Relaxed point defects in Cu2ZnSiS4 (Pmn21)

Each is one defect in a periodic cell, named by the atoms that it adds and removes. Nearby atoms may have rearranged, and its site needn't be the most stable one. Unless it was free, the lattice is the bulk crystal's, which may come from another functional.

One interstitial H atom (Cu16HS32Si8Zn8, charge +1), relaxed in r2SCAN:
65
Lattice="7.3125 6.4097 -6.1153 7.3125 -6.4097 -6.1153 -7.3125 6.4097 -6.1153" pbc="T T T"
S 7.325 4.377 -16.26
S 5.397 7.471 -16.067
Cu 5.466 5.297 -15.323
S 3.649 2.023 -13.211
S 10.987 2.076 -13.178
S 3.675 8.538 -13.207
S 5.562 5.261 -13.056
S 7.329 2.286 -12.992
S 1.746 5.364 -13.016
Zn 3.616 4.126 -12.276
Si 7.321 4.288 -12.27
Cu 1.795 1.108 -12.239
Cu 5.504 1.134 -12.223
Cu 9.149 1.132 -12.213
Cu 12.829 1.098 -12.231
Cu 1.879 7.526 -12.214
Cu 4.926 7.125 -12.046
S 0.006 4.402 -10.158
S 7.314 -2.015 -10.131
S 7.315 4.381 -10.135
S 1.949 1.056 -9.97
S 5.407 1.097 -9.954
S -1.919 7.496 -9.963
S 3.673 -2.263 -9.916
S 10.956 -2.28 -9.942
S 9.251 1.083 -9.947
S 3.649 4.133 -9.938
S 1.927 7.504 -9.943
S 5.385 7.486 -9.909
Zn 0.022 2.238 -9.411
Si 10.983 2.131 -9.253
Cu 1.848 -1.099 -9.165
Cu 5.473 -1.058 -9.166
Cu 9.168 -1.078 -9.164
Si 3.667 2.123 -9.232
Zn 7.332 2.258 -9.206
Cu -1.835 5.338 -9.179
Cu 1.852 5.339 -9.179
Cu 5.464 5.3 -9.163
Si 3.649 8.548 -9.199
Zn -0.009 8.669 -9.219
S 3.644 2.063 -7.085
S 0.162 2.414 -6.977
S 7.311 -4.092 -6.886
S 1.726 -1.067 -6.9
S 5.582 -1.027 -6.902
S 7.34 2.289 -6.87
S 5.596 5.348 -6.899
S -5.577 5.358 -6.904
S -1.73 5.381 -6.907
S 1.772 5.385 -6.904
H -1.124 2.013 -6.635
Zn 3.674 -2.202 -6.163
Si 7.312 -2.071 -6.189
Zn 3.697 4.187 -6.155
Si 7.327 4.303 -6.169
Cu 1.825 1.071 -6.114
Cu 5.504 1.137 -6.115
Zn -3.667 4.244 -6.122
Si 0.024 4.462 -6.138
S 3.67 -2.264 -3.819
S 1.923 1.071 -3.848
Cu 1.849 -1.092 -3.056
Si 3.66 2.116 -3.121
Zn 0.035 2.251 -3.106

One interstitial H atom (Cu16HS32Si8Zn8, charge -1), loosely relaxed in r2SCAN:
65
Lattice="7.3125 6.4097 -6.1153 7.3125 -6.4097 -6.1153 -7.3125 6.4097 -6.1153" pbc="T T T"
S 7.297 4.342 -16.285
S 5.365 7.482 -16.094
Cu 5.466 5.321 -15.324
S 3.66 2.048 -13.218
S 10.967 2.041 -13.218
S 3.665 8.454 -13.223
S 5.615 5.348 -13.056
S 7.293 2.277 -12.988
S 1.736 5.334 -13.043
Cu 1.813 1.07 -12.298
Zn 3.688 4.183 -12.321
Si 7.331 4.297 -12.298
Cu 1.829 7.499 -12.252
Cu 9.121 1.085 -12.24
Cu 12.814 1.082 -12.25
Cu 5.497 7.497 -12.236
Cu 5.469 1.11 -12.133
S 7.295 -2.011 -10.166
S 0.033 4.346 -10.162
S 7.352 4.357 -10.163
S 1.865 0.933 -10.05
S 9.188 1.091 -9.963
S 3.727 4.233 -10.033
S 1.914 7.534 -9.981
S 5.402 7.49 -9.968
S 3.696 -2.28 -9.949
S 10.964 -2.289 -9.941
S 5.193 1.18 -9.9
S -1.913 7.456 -9.938
Si 10.944 2.101 -9.254
Zn 0.065 2.181 -9.252
Zn 7.144 2.206 -9.267
Cu 1.895 5.384 -9.252
Cu 1.849 -1.185 -9.187
Cu 9.148 -1.083 -9.199
Cu 5.464 -0.964 -9.207
Cu -1.809 5.283 -9.171
Cu 5.533 5.332 -9.181
Si 3.667 8.532 -9.248
Zn -0.017 8.65 -9.206
Si 3.23 2.331 -9.066
H 2.046 3.02 -8.528
S 3.759 1.967 -6.978
S 7.312 -4.132 -6.913
S 1.746 -1.07 -6.917
S 5.601 -1.086 -6.918
S -0.015 2.275 -6.879
S 7.342 2.275 -6.911
S -5.574 5.311 -6.937
S 1.749 5.338 -6.932
S 5.579 5.319 -6.911
S -1.725 5.357 -6.9
Zn 3.668 -2.237 -6.186
Si 7.325 -2.125 -6.185
Zn 3.636 4.107 -6.174
Zn -3.647 4.171 -6.177
Si 0.011 4.301 -6.198
Si 7.316 4.277 -6.198
Cu 5.597 1.047 -6.08
Cu 1.834 1.125 -6.128
S 3.682 -2.292 -3.843
S 1.916 1.07 -3.843
Cu 1.876 -1.102 -3.09
Si 3.658 2.104 -3.122
Zn 0.002 2.277 -3.135

One interstitial H atom (Cu16HS32Si8Zn8, atomic moments summing to 0.9 μB), loosely relaxed in r2SCAN:
65
Lattice="7.3125 6.4097 -6.1153 7.3125 -6.4097 -6.1153 -7.3125 6.4097 -6.1153" pbc="T T T"
S 7.299 4.333 -16.277
S 5.36 7.48 -16.092
Cu 5.473 5.322 -15.327
S 3.66 2.043 -13.214
S 10.966 2.037 -13.212
S 3.645 8.451 -13.211
S 5.614 5.363 -13.056
S 7.289 2.282 -12.988
S 1.735 5.336 -13.041
Zn 3.691 4.19 -12.355
Cu 1.81 1.075 -12.297
Cu 12.814 1.089 -12.251
Si 7.323 4.305 -12.303
Cu 9.114 1.098 -12.241
Cu 1.802 7.499 -12.248
Cu 5.492 7.519 -12.244
Cu 5.471 1.11 -12.15
S 7.29 -2.007 -10.16
S 0.021 4.339 -10.158
S 7.336 4.355 -10.156
S 3.75 4.233 -10.053
S 1.865 0.962 -10.041
S 9.197 1.08 -9.963
S 1.927 7.488 -9.969
S 5.403 7.501 -9.97
S 3.671 -2.281 -9.945
S 10.967 -2.289 -9.937
S 5.204 1.171 -9.907
S -1.917 7.454 -9.936
Zn 7.174 2.183 -9.281
Cu 1.837 -1.156 -9.188
Cu 9.148 -1.091 -9.2
Cu 5.448 -0.983 -9.21
Si 10.941 2.1 -9.245
Zn 0.036 2.174 -9.248
Cu -1.825 5.274 -9.178
Cu 1.906 5.3 -9.221
Cu 5.528 5.335 -9.197
Si 3.664 8.53 -9.241
Zn -0.004 8.632 -9.21
Si 3.294 2.313 -9.093
H 2.116 3.061 -8.546
S 3.758 1.987 -6.979
S 7.311 -4.128 -6.904
S 1.744 -1.069 -6.912
S 5.591 -1.086 -6.919
S -0.005 2.274 -6.877
S 7.33 2.281 -6.915
S -5.574 5.316 -6.933
S 1.745 5.345 -6.91
S 5.585 5.328 -6.913
S -1.727 5.353 -6.903
Zn 3.661 -2.242 -6.185
Si 7.324 -2.12 -6.187
Zn 3.649 4.133 -6.165
Zn -3.646 4.171 -6.173
Si 0.006 4.299 -6.187
Si 7.318 4.285 -6.189
Cu 1.846 1.131 -6.133
Cu 5.596 1.054 -6.091
S 3.668 -2.291 -3.839
S 1.914 1.07 -3.842
Cu 1.86 -1.113 -3.094
Si 3.655 2.105 -3.122
Zn 0.004 2.282 -3.13
